Relaxed surfaces of BHo5Te4 (C2/m)

Miller indices refer to the conventional cell with roughly a = 14.2 Å, b = 4.2 Å, c = 10.4 Å, beta = 119.5°. A slab's termination, or an adsorbate's site, needn't be the most stable one. Unless it was free, the lattice is the bulk crystal's, which may come from another functional.

A (31-2) slab (4 B, 20 Ho and 16 Te atoms), relaxed in r2SCAN:
40
Lattice="9.4503 0 0 -0.0538 9.5221 0 0 0 24.937" pbc="T T F"
Te 5.632 1.906 7.735
Te 1.907 3.903 7.748
Te 7.643 5.713 7.698
Te 3.835 7.686 7.798
Ho 8.656 2.378 8.121
Ho 0.788 7.205 8.143
Ho 2.44 0.847 8.163
Ho 4.793 4.847 8.151
B 0.107 0.066 8.282
Ho 6.851 8.665 8.506
Ho 9.188 9.5 10.745
Ho 5.928 1.501 10.916
Ho 1.988 3.86 10.886
Ho 7.546 6.236 10.876
Te 8.552 3.074 11.006
Te 4.907 4.685 11.034
B 6.661 8.626 10.999
Te 2.89 0.978 11.062
Te 1.172 6.75 11.063
Ho 4.26 7.766 11.197
Ho 6.451 8.559 13.74
Te 0.143 0.053 13.874
Te 5.859 2.118 13.903
Te 2.213 3.729 13.931
Te 7.875 5.825 13.875
B 4.051 7.699 13.938
Ho 4.838 5.302 14.021
Ho 3.219 0.567 14.061
Ho 8.777 2.942 14.051
Ho 1.523 6.825 14.192
Ho 3.86 7.66 16.431
B 1.208 6.736 16.655
Ho 5.973 1.956 16.785
Ho 2.11 4.425 16.816
Ho 8.326 5.956 16.774
Ho 0.473 9.12 16.793
Te 6.876 8.639 17.139
Te 3.122 1.09 17.239
Te 8.858 2.9 17.189
Te 5.133 4.897 17.202

A (101) slab (4 B, 20 Ho and 16 Te atoms), relaxed in r2SCAN:
40
Lattice="4.1197 0 0 0 21.6125 0 0 0 25.3394" pbc="T T F"
Te 2.06 19.261 7.814
Te 2.06 6.508 7.886
Te 2.06 2.118 8.008
Te 2.06 10.931 7.967
Ho 0 13.387 8.305
Ho 0 16.73 8.273
Ho 0 21.489 8.293
Ho 0 4.316 8.371
B 2.06 15.085 8.429
Ho 0 8.736 8.657
Ho 2.06 15.066 10.812
Ho 2.06 19.501 10.948
Ho 2.06 6.995 11.094
B 0 8.647 11.13
Ho 2.06 10.37 11.123
Te 0 0.067 11.196
Te 0 4.489 11.245
Te 0 12.813 11.288
Te 0 17.306 11.288
Ho 2.06 2.224 11.597
Ho 0 8.582 13.743
Te 2.06 6.318 14.095
Te 2.06 10.74 14.143
Te 2.06 15.114 14.051
Te 2.06 19.607 14.052
Ho 0 0.437 14.217
B 2.06 2.16 14.209
Ho 0 3.812 14.245
Ho 0 12.919 14.391
Ho 0 17.354 14.528
Ho 2.06 2.071 16.683
B 0 17.334 16.91
Ho 2.06 6.491 16.968
Ho 2.06 10.931 17.046
Ho 2.06 19.032 17.034
Ho 2.06 15.689 17.067
Te 0 8.689 17.331
Te 0 21.488 17.372
Te 0 4.299 17.453
Te 0 13.159 17.526

A (100) slab (3 B, 15 Ho and 12 Te atoms), relaxed in r2SCAN:
30
Lattice="4.1197 0 0 0 10.5393 0 0 0 35.2882" pbc="T T F"
Te 0 7.171 7.83
Ho 2.06 5.607 9.333
Te 0 3.334 9.961
Ho 0 8.165 10.604
B 2.06 6.905 11.528
Ho 2.06 1.864 11.571
Ho 0 5.482 12.462
Te 0 10.515 12.698
Ho 2.06 8.355 13.584
Te 2.06 3.554 13.912
Te 0 6.779 15.271
Ho 0 1.943 15.524
Te 2.06 10.335 16.235
Ho 2.06 4.77 16.729
B 0 3.35 17.644
Ho 0 8.62 17.644
Ho 2.06 1.931 18.559
Te 2.06 6.905 19.054
Ho 0 4.757 19.764
Te 0 10.461 20.017
Te 2.06 3.147 21.376
Ho 2.06 8.884 21.704
Te 0 6.724 22.59
Ho 0 1.219 22.826
Ho 2.06 4.837 23.717
B 2.06 10.334 23.76
Ho 0 9.075 24.684
Te 0 3.366 25.327
Ho 2.06 1.094 25.955
Te 0 10.069 27.458

A (312) slab (5 B, 25 Ho and 20 Te atoms), relaxed in r2SCAN:
50
Lattice="9.4503 0 0 -1.3789 13.3065 0 0 0 28.1963" pbc="T T F"
Ho 4.396 12.458 8.03
Te 1.465 12.019 8.081
Te 5.938 2.096 8.299
Ho 7.933 11.934 9.325
Ho 3.314 1.317 9.859
B 5.571 11.619 9.948
Ho 5.904 4.486 10.048
Te 0.233 1.376 10.127
Te 3.068 4.342 10.449
Te 6.273 7.27 10.948
Ho 2.782 11.484 10.889
Ho 6.555 0.557 11.07
Te -0.141 10.525 11.521
Ho 6.24 10.237 11.888
Ho 0.597 3.646 12.035
B 4.082 0.362 12.067
Ho 3.505 6.824 12.118
Te 7 3.327 12.441
Te 0.565 6.596 12.663
Ho 1.593 0.236 12.853
Ho 3.889 2.757 13.172
Te 3.626 9.613 13.286
Te 6.592 12.867 13.598
Ho 7.367 5.918 13.97
B 1.423 2.596 14.098
Ho 0.733 9.249 14.098
Ho 3.549 12.58 14.226
Te 4.325 5.631 14.598
Te 7.29 8.885 14.91
Ho 8.406 2.434 15.025
Ho 1.252 4.955 15.343
Te 0.901 11.901 15.533
Te 5.296 1.865 15.755
B 8.214 4.829 16.129
Ho 7.412 11.674 16.078
Ho 2.249 1.545 16.162
Ho 4.676 8.26 16.308
Te 1.607 7.972 16.675
Ho 5.74 4.634 17.126
Te 4.643 11.228 17.248
Ho 8.134 7.014 17.307
Te 9.227 0.85 17.748
Ho 6.392 0.705 18.148
Te 2.612 3.816 18.07
B 5.346 6.879 18.249
Ho 8.982 3.875 18.338
Ho 2.983 6.564 18.871
Te 6.357 3.095 19.897
Te 0.002 6.479 20.115
Ho 6.52 6.04 20.166

A (312) slab (8 B, 40 Ho and 32 Te atoms), relaxed in r2SCAN:
80
Lattice="9.4503 0 0 -1.3789 13.3065 0 0 0 34.5984" pbc="T T F"
Ho 4.403 12.497 8.015
Te 1.47 12.055 8.052
Te 5.954 2.128 8.307
Ho 7.94 11.958 9.298
Ho 3.321 1.336 9.85
B 5.586 11.644 9.919
Te 0.239 1.386 10.145
Ho 5.89 4.497 10.068
Te 3.06 4.329 10.478
Te 6.255 7.276 10.936
Ho 2.786 11.507 10.861
Ho 6.583 0.55 11.075
Te -0.136 10.541 11.482
Ho 6.243 10.268 11.867
B 4.074 0.379 12.052
Ho 0.601 3.632 12.08
Ho 3.501 6.809 12.119
Te 6.992 3.325 12.459
Te 0.543 6.59 12.649
Ho 1.604 0.236 12.854
Ho 3.882 2.739 13.219
Te 3.618 9.614 13.234
Te 6.627 12.857 13.663
Ho 7.357 5.914 14.018
Ho 0.728 9.256 14.04
B 1.418 2.6 14.176
Ho 3.578 12.622 14.153
Te 4.321 5.572 14.59
Te 7.263 8.866 14.77
Ho 8.38 2.484 15.075
Ho 1.236 4.954 15.324
Te 0.929 11.91 15.48
Te 5.318 1.861 15.839
B 8.17 4.869 16.242
Ho 4.635 8.163 16.199
Ho 7.492 11.519 16.213
Ho 2.286 1.555 16.293
Te 1.591 7.885 16.608
Te 4.581 11.141 16.925
Ho 5.701 4.754 17.186
Ho 7.963 7.253 17.412
Te 9.084 0.866 17.673
Te 2.623 4.121 17.991
Ho 1.928 10.451 18.305
Ho 6.172 0.488 18.385
Ho 9.029 3.844 18.4
B 5.495 7.137 18.356
Te 8.346 10.146 18.76
Te 3.285 0.097 19.119
Ho 2.978 7.053 19.274
Ho 5.284 9.523 19.523
Te 6.401 3.141 19.829
Te -0.108 6.434 20.008
B 2.796 9.406 20.422
Ho -0.743 12.691 20.446
Ho 3.486 2.751 20.558
Ho 6.307 6.093 20.58
Te 5.659 12.456 20.935
Te 0.596 2.393 21.364
Ho 0.332 9.267 21.379
Ho 2.61 11.77 21.744
Te 3.671 5.417 21.949
Te 6.673 8.681 22.14
Ho 0.713 5.198 22.48
Ho 3.613 8.375 22.518
B 0.14 11.628 22.546
Ho 7.421 1.738 22.732
Te 4.35 1.466 23.117
Ho 7.081 11.456 23.523
Ho 1.428 0.5 23.737
Te 7.409 4.731 23.663
Te 1.154 7.678 24.12
Ho 7.774 7.51 24.531
Te 3.975 10.62 24.454
B 8.078 0.362 24.68
Ho 0.893 10.671 24.748
Ho 5.724 0.048 25.301
Te 7.71 9.879 26.291
Te 1.365 13.258 26.546
Ho 7.883 12.816 26.584

A (203) slab (10 B, 50 Ho and 40 Te atoms), relaxed in r2SCAN:
100
Lattice="8.2393 0 0 2.0598 28.2574 0 0 0 26.8662" pbc="T T F"
Te 2.176 6.484 7.468
Te 6.065 6.484 7.467
Ho 8.24 4.767 7.886
Te 2.044 10.73 8.146
Te 6.195 10.73 8.145
Ho 8.239 8.444 8.539
Ho 4.12 8.533 8.553
Ho 4.12 13.07 8.767
Ho 8.239 13.075 8.769
Te 2.06 18.908 8.973
Te 6.179 18.904 8.959
B 2.06 14.738 9.099
B 6.18 14.737 9.1
Ho 4.12 16.383 9.144
Ho 8.239 16.387 9.142
Ho 4.13 21.033 9.716
Ho 8.229 21.033 9.715
Te 2.06 23.272 9.698
Te 6.18 23.289 9.715
Te 2.06 27.606 10.032
Te 6.18 27.564 10.017
Te 4.12 3.688 10.435
Ho 4.105 25.397 10.36
Ho 8.255 25.396 10.36
Te 8.239 3.666 10.535
Ho 2.06 6.327 10.689
Ho 6.179 6.327 10.689
Ho 2.113 1.425 10.966
Ho 6.126 1.425 10.966
B 4.121 8.022 10.99
B 8.239 7.987 11.002
Ho 2.07 9.71 11.209
Ho 6.169 9.71 11.209
Ho 2.058 14.41 11.459
Ho 6.181 14.41 11.459
Te 4.12 12.122 11.657
Te 8.239 12.111 11.658
Ho 2.061 18.781 12.123
Ho 6.178 18.777 12.113
Te 4.119 16.568 12.201
Te 8.24 16.569 12.201
Te 4.121 20.927 12.622
Te 8.238 20.925 12.622
Ho 2.06 23.023 13.332
Ho 6.18 23.028 13.314
Te 4.119 25.303 13.254
Te 8.241 25.303 13.255
Ho 2.06 27.772 13.306
Ho 6.179 27.777 13.269
B 2.06 1.185 13.433
B 6.18 1.185 13.433
Ho 4.12 7.604 13.534
Ho 4.12 2.855 13.56
Ho 8.239 2.85 13.598
Te 2.061 5.324 13.612
Te 6.178 5.324 13.612
Ho 8.239 7.599 13.552
Te 2.058 9.7 14.244
Te 6.181 9.702 14.244
Ho 4.118 11.847 14.743
Te 2.06 14.059 14.665
Te 6.179 14.058 14.665
Ho 8.24 11.85 14.753
Te 2.06 18.505 15.209
Te 6.179 18.516 15.208
Ho 4.121 16.217 15.408
Ho 8.238 16.217 15.408
Ho 4.109 20.917 15.657
Ho 8.25 20.917 15.657
Ho 2.006 0.945 15.9
Ho 6.233 0.945 15.9
B 2.059 22.605 15.876
B 6.18 22.64 15.864
Ho 4.119 24.3 16.177
Ho 8.24 24.3 16.178
Te 6.179 26.961 16.332
Te 2.06 26.939 16.431
Ho 2.075 5.231 16.506
Ho 6.164 5.231 16.506
Te 4.12 3.021 16.834
Te 8.239 3.064 16.849
Te 8.239 7.338 17.151
Te 4.12 7.355 17.168
Ho 2.049 9.594 17.151
Ho 6.19 9.594 17.151
Ho 2.06 14.244 17.723
Ho 6.18 14.241 17.724
B 4.119 15.889 17.768
B 8.239 15.89 17.766
Te 4.12 11.719 17.894
Te 8.239 11.723 17.907
Ho 2.059 17.558 18.099
Ho 6.18 17.552 18.098
Ho 2.059 22.094 18.314
Ho 6.179 22.183 18.327
Te 4.135 19.897 18.72
Te 8.223 19.897 18.721
Ho 6.179 25.86 18.98
Te 4.004 24.143 19.399
Te 8.354 24.143 19.399

A (001) slab (2 B, 10 Ho and 8 Te atoms), relaxed in r2SCAN with the first 9 atoms held:
20
Lattice="4.1197 0 0 -2.0598 7.1499 0 0 0 32.0776" pbc="T T F"
Ho 2.06 6.027 12.217
Te 2.06 0.591 13.701
Ho 0 2.649 14.499
Te 2.06 4.708 15.297
Ho 0 6.422 16.781
Te 0 1.516 17.299
Ho 2.06 3.779 18.315
B 0 5.299 19.054
Ho 2.06 6.819 19.793
Ho 0 1.122 7.795
Te 2.06 3.406 7.953
Ho 0 5.593 9.167
B 2.06 7.148 9.984
Ho 2.06 1.528 10.655
Te 0 3.783 11.671
Te 2.06 1.955 20.722
Ho 0 4.158 21.443
Te 2.06 5.951 22.823
Ho 2.06 0.984 23.463
Te 0 2.806 24.4

A (203) slab (10 B, 50 Ho and 40 Te atoms), relaxed in r2SCAN:
100
Lattice="4.1197 0 0 0 56.5147 0 0 0 27.0498" pbc="T T F"
Te 0 51.691 7.674
Te 0 56.046 7.76
Ho 2.06 53.724 8.005
Te 0 3.871 8.273
Te 2.06 31.951 8.426
Ho 2.06 1.635 8.733
Ho 2.06 6.267 8.829
Te 0 12.145 8.882
Ho 0 29.707 9.006
Ho 0 34.34 8.992
B 0 7.94 9.115
Ho 2.06 9.592 9.122
Te 2.06 40.25 9.078
B 2.06 36.032 9.279
Ho 0 37.671 9.28
Ho 2.06 14.308 9.587
Te 0 16.578 9.566
Te 2.06 44.681 9.707
Ho 0 42.424 9.756
Te 0 20.948 10.025
Te 2.06 49.045 10.115
Ho 2.06 18.724 10.169
Ho 0 46.846 10.287
Te 0 25.264 10.619
Ho 0 51.243 10.912
Te 2.06 53.605 10.896
Ho 0 56.134 10.978
Ho 2.06 23.045 11.051
Ho 2.06 27.686 11.121
B 2.06 1.269 11.186
Ho 0 2.988 11.363
B 0 29.384 11.417
Ho 0 7.676 11.484
Ho 2.06 31.074 11.544
Ho 2.06 35.772 11.647
Te 2.06 5.392 11.741
Te 0 33.49 11.918
Ho 0 12.055 12.021
Te 2.06 9.847 12.178
Ho 2.06 40.168 12.216
Te 0 37.954 12.336
Te 2.06 14.19 12.486
Te 0 42.312 12.657
Ho 0 16.307 13.051
Te 2.06 18.583 13.052
Te 0 46.716 13.162
Ho 0 21.001 13.322
Ho 2.06 44.419 13.271
Ho 2.06 49.273 13.281
B 2.06 22.674 13.525
B 0 50.932 13.525
Ho 0 24.347 13.728
Ho 2.06 0.929 13.779
Ho 2.06 52.59 13.769
Te 0 55.147 13.888
Te 2.06 26.765 13.998
Ho 0 29.042 13.999
Te 0 3.036 14.393
Te 2.06 31.158 14.564
Te 0 7.394 14.714
Ho 2.06 5.18 14.834
Te 2.06 35.501 14.872
Ho 0 33.293 15.029
Te 0 11.858 15.132
Te 2.06 39.956 15.308
Ho 2.06 9.576 15.402
Ho 2.06 14.275 15.505
B 0 15.965 15.633
Ho 0 37.672 15.565
Ho 0 42.36 15.686
Ho 2.06 17.663 15.928
B 2.06 44.079 15.863
Ho 2.06 22.304 15.999
Ho 0 45.729 16.072
Ho 0 50.62 16.137
Te 2.06 48.258 16.154
Te 0 20.084 16.431
Ho 0 55.017 16.763
Ho 2.06 26.624 16.881
Te 2.06 52.818 16.934
Te 0 24.4 17.025
Te 2.06 0.667 17.342
Ho 0 2.925 17.294
Te 0 28.77 17.484
Ho 2.06 31.041 17.463
Ho 0 7.678 17.77
B 2.06 9.316 17.771
Ho 2.06 35.756 17.927
B 0 37.408 17.935
Te 2.06 5.099 17.972
Ho 0 15.642 18.044
Ho 0 11.009 18.058
Te 0 33.203 18.167
Ho 2.06 39.081 18.221
Ho 2.06 43.713 18.317
Te 2.06 13.397 18.624
Te 0 41.477 18.777
Ho 2.06 48.139 19.045
Te 0 45.817 19.29
Te 0 50.172 19.376

A (201) slab (6 B, 30 Ho and 24 Te atoms), relaxed in r2SCAN with the first 22 atoms held:
60
Lattice="8.2393 0 0 2.0598 15.4262 0 0 0 28.0081" pbc="T T F"
Te 4.12 2.206 11.893
Te 8.239 2.206 11.893
Ho 4.12 15.206 12.409
Ho 8.239 15.206 12.409
B 2.06 13.543 12.71
B 6.18 13.543 12.71
Ho 4.12 11.88 13.011
Ho 8.239 11.88 13.011
Te 2.06 9.454 13.527
Te 6.18 9.454 13.527
Te 2.06 5.077 14.25
Te 6.18 5.077 14.25
Ho 4.12 7.337 14.434
Ho 8.239 7.337 14.434
Ho 4.12 2.945 14.821
Ho 8.239 2.945 14.821
Ho 2.06 13.979 15.208
Ho 6.18 13.979 15.208
Te 2.06 0.813 15.393
Te 6.18 0.813 15.393
Te 4.12 11.863 16.115
Te 8.239 11.863 16.115
Te 2.059 7.657 7.495
Ho 3.959 5.351 8.27
Ho 8.4 5.351 8.27
B 6.179 3.891 8.695
B 2.06 3.791 8.816
Ho 4.133 2.131 8.925
Ho 8.227 2.13 8.926
Te 8.239 15.141 9.142
Te 4.12 15.152 9.144
Te 4.129 10.909 9.913
Te 8.23 10.911 9.914
Ho 2.059 8.722 10.3
Ho 2.063 13.166 10.253
Ho 6.177 13.165 10.264
Ho 6.18 8.875 10.717
Ho 6.179 4.371 11.037
Ho 2.06 4.326 11.142
Te 4.132 6.666 11.097
Te 8.227 6.665 11.098
Ho 2.059 9.435 16.604
Ho 6.181 9.427 16.673
B 4.086 7.785 16.901
B 8.272 7.785 16.901
Ho 6.177 6.133 17.218
Ho 2.062 6.102 17.288
Te 4.144 3.702 17.907
Te 8.215 3.705 17.907
Ho 2.056 1.53 18.191
Ho 6.183 1.499 18.189
Ho 4.149 12.583 18.908
Ho 8.21 12.59 18.906
Te 2.066 14.808 18.917
Te 6.173 14.83 18.916
Ho 8.267 8.247 19.352
Ho 4.091 8.251 19.352
Te 2.058 10.542 19.657
Te 6.181 10.517 19.792
Te 2.061 6.355 20.413

A (001) slab (4 B, 20 Ho and 16 Te atoms), relaxed in r2SCAN with the first 22 atoms held:
40
Lattice="7.4407 0 0 2.2809 7.9173 0 0 0 33.5612" pbc="T T F"
Ho 6.55 2.4 12.284
Ho 7.691 6.359 12.284
B 0 0 13.023
B 1.14 3.959 13.023
Ho 2.031 1.559 13.762
Ho 3.171 5.517 13.762
Te 4.775 2.911 14.779
Te 5.916 6.87 14.779
Ho 6.361 0.311 15.297
Ho 7.502 4.27 15.297
Te 1.138 1.816 16.781
Te 2.279 5.774 16.781
Ho 3.686 3.225 17.579
Ho 4.827 7.184 17.579
Te 5.094 0.676 18.377
Te 6.234 4.635 18.377
Ho 7.311 2.181 19.86
Ho 8.452 6.14 19.86
Te 2.597 3.539 20.378
Te 3.738 7.498 20.378
Ho 4.201 0.933 21.395
Ho 5.342 4.892 21.395
Te 4.798 7.201 7.575
Ho 4.819 0.731 8.669
Ho 5.943 4.736 8.674
Te 7.44 2.165 9.195
Te 8.56 6.085 9.235
Ho 2.188 3.637 10.743
Ho 3.373 7.62 10.655
Te 3.793 1.054 11.344
Te 4.912 5.011 11.347
B 6.231 2.48 22.108
B 7.381 6.461 22.117
Ho 8.336 4.053 22.837
Ho 7.146 0.064 22.967
Te 2.367 1.484 23.954
Te 3.579 5.377 24.085
Ho 5.065 2.725 24.322
Ho 6.23 6.882 24.325
Te 6.066 0.381 25.854

A (001) slab (4 B, 20 Ho and 16 Te atoms), relaxed in r2SCAN:
40
Lattice="7.4407 0 0 2.2809 7.9173 0 0 0 33.5612" pbc="T T F"
Ho 5.424 0.647 8.188
Te 7.793 2.148 8.348
Te 8.705 5.948 8.368
Ho 3.323 7.552 10.022
Ho 2.292 3.694 10.066
Te 4.997 5.003 10.339
Te 3.759 1.04 10.477
Ho 6.561 2.351 11.423
Ho 7.715 6.395 11.441
B 7.428 0.004 12.272
B 1.168 3.952 12.271
Ho 2.025 1.588 13.008
Ho 3.187 5.485 12.965
Te 4.788 2.904 13.966
Te 5.909 6.874 13.965
Ho 6.348 0.309 14.504
Ho 7.48 4.28 14.489
Te 1.129 1.819 16
Te 2.283 5.772 15.983
Ho 3.684 3.222 16.77
Ho 4.829 7.187 16.791
Te 5.103 0.673 17.562
Te 6.229 4.637 17.578
Ho 7.325 2.183 19.057
Ho 8.474 6.129 19.072
Te 2.604 3.535 19.596
Te 3.725 7.505 19.595
Ho 4.207 0.904 20.553
Ho 5.326 4.924 20.596
B 6.244 2.488 21.289
B 7.345 6.457 21.29
Ho 7.112 0.14 22.138
Ho 8.238 4.014 22.12
Te 2.473 1.452 23.084
Te 3.515 5.406 23.222
Ho 5.19 2.857 23.539
Ho 6.22 6.715 23.495
Te 5.88 0.344 25.213
Te 7.248 4.461 25.193
Ho 0.807 1.845 25.373

A (201) slab (3 B, 15 Ho and 12 Te atoms), relaxed in r2SCAN with the first 10 atoms held:
30
Lattice="4.1197 0 0 2.0598 15.4262 0 0 0 27.4921" pbc="T T F"
Ho 4.12 5.55 11.893
B 2.06 3.887 12.194
Ho 4.12 2.224 12.495
Te 4.12 15.223 13.011
Te 4.12 10.847 13.734
Ho 2.06 13.107 13.918
Ho 2.06 8.715 14.305
Ho 2.06 4.323 14.692
Te 4.12 6.583 14.877
Te 4.12 2.206 15.599
Ho 2.06 10.945 7.779
B 4.12 9.556 8.253
Ho 2.06 7.815 8.498
Te 4.12 5.444 8.619
Te 4.12 1.228 9.361
Ho 2.06 3.481 9.75
Ho 4.12 14.617 10.169
Te 2.06 12.423 10.495
Ho 4.12 10.096 10.618
Te 2.06 7.938 11.449
Ho 4.12 15.222 16.117
B 2.06 13.586 16.386
Ho 4.12 11.873 16.782
Te 2.06 9.45 17.349
Ho 4.12 7.298 17.679
Ho 4.12 2.982 18.377
Te 2.06 5.189 18.407
Ho 2.06 13.986 18.909
Te 2.06 0.937 19.203
Te 4.12 12.089 19.822

A (51-4) slab (5 B, 25 Ho and 20 Te atoms), relaxed in r2SCAN:
50
Lattice="11.1632 0 0 -4.5154 11.6964 0 0 0 25.9955" pbc="T T F"
Te 2.962 6.117 7.451
Te -3.602 9.605 8.208
Ho 4.726 4.115 8.707
Ho 5.252 7.625 8.655
Te 5.786 1.252 9.121
Ho -1.242 11.259 9.106
B 6.671 5.497 9.3
Ho -2.485 6.977 9.409
Te 0.291 8.846 9.611
Ho 7.956 3.438 9.855
Te -0.445 4.801 9.937
Te 9.642 0.749 10.255
Ho 2.316 6.747 10.413
Ho 2.777 10.471 10.596
Ho 0.946 2.334 10.903
B 4.316 8.281 10.94
Ho 6.364 9.779 11.196
Te 3.466 4 11.399
Ho 5.798 6.143 11.549
Te -2.069 11.576 11.846
Te -2.725 7.7 12.272
Ho 5.088 1.413 12.52
Te 7.345 3.518 12.722
Ho -0.023 9.513 12.7
Ho -1.283 5.14 12.998
B 2.041 10.989 12.998
Ho 8.621 0.768 13.296
Te 1.253 6.763 13.274
Ho 3.51 8.868 13.476
Te 0.159 2.581 13.723
Te 6.151 10.401 14.149
Ho 2.8 4.138 14.447
Te 5.132 6.281 14.596
Ho 2.234 0.502 14.799
B 4.282 2 15.055
Ho 7.652 7.947 15.093
Ho 1.306 11.506 15.4
Ho 6.282 3.533 15.582
Te -1.044 9.532 15.74
Te 9.043 5.48 16.059
Ho 0.642 6.843 16.14
Te 8.307 1.435 16.385
Ho -0.08 3.304 16.586
B 1.927 4.784 16.695
Te 2.812 9.029 16.875
Ho 5.324 10.718 16.89
Ho 3.346 2.656 17.34
Ho 3.872 6.166 17.289
Te 1.036 0.676 17.787
Te 5.636 4.164 18.545
